Relaxed crystal structures

KPrTe4 (P4/nbm), relaxed in r2SCAN:
{"group": "P4/nbm", "origin": 2, "cell": {"a": 6.986, "c": 8.868}, "sites": [["K", "2a", 0.25, 0.25, 0], ["Pr", "2b", 0.25, 0.25, 0.5], ["Te", "8m", 0.1084, 0.8916, 0.2824]]}

NaCu3S3 (R-3), relaxed in r2SCAN:
{"group": "R-3", "cell": {"a": 6.505, "c": 20.63}, "sites": [["Na", "6c", 0, 0, 0.1665], ["Cu", "18f", 0.0002, 0.3311, 0.6246], ["S", "18f", 0.0003, 0.3344, 0.4077]]}

NaCu3S3 (R-3m), no spin, relaxed in r2SCAN:
{"group": "R-3m", "cell": {"a": 3.801, "c": 65.341}, "sites": [["Na", "6c", 0, 0, 0.1387], ["Cu", "6c", 0, 0, 0.6812], ["Cu", "6c", 0, 0, 0.741], ["Cu", "6c", 0, 0, 0.4367], ["S", "6c", 0, 0, 0.3549], ["S", "6c", 0, 0, 0.4015], ["S", "6c", 0, 0, 0.7819]]}

CuS (R-3m), no spin, relaxed in r2SCAN:
{"group": "R-3m", "cell": {"a": 3.77, "c": 50.173}, "sites": [["Cu", "6c", 0, 0, 0.6878], ["Cu", "6c", 0, 0, 0.756], ["Cu", "6c", 0, 0, 0.4727], ["S", "6c", 0, 0, 0.364], ["S", "6c", 0, 0, 0.408], ["S", "6c", 0, 0, 0.801]]}

K2Ba2O3 (C2/m), relaxed in r2SCAN:
{"group": "C2/m", "cell": {"a": 13.243, "b": 3.923, "c": 6.777, "beta": 104.89}, "sites": [["K", "4i", 0.1574, 0, 0.3582], ["Ba", "4i", 0.3755, 0, 0.0987], ["O", "2a", 0, 0, 0], ["O", "4i", 0.2326, 0, 0.7703]]}

K2Ba2O3 (R-3m), relaxed in r2SCAN:
{"group": "R-3m", "cell": {"a": 4.027, "c": 31.973}, "sites": [["K", "6c", 0, 0, 0.1325], ["Ba", "6c", 0, 0, 0.3821], ["O", "3a", 0, 0, 0], ["O", "6c", 0, 0, 0.2361]]}
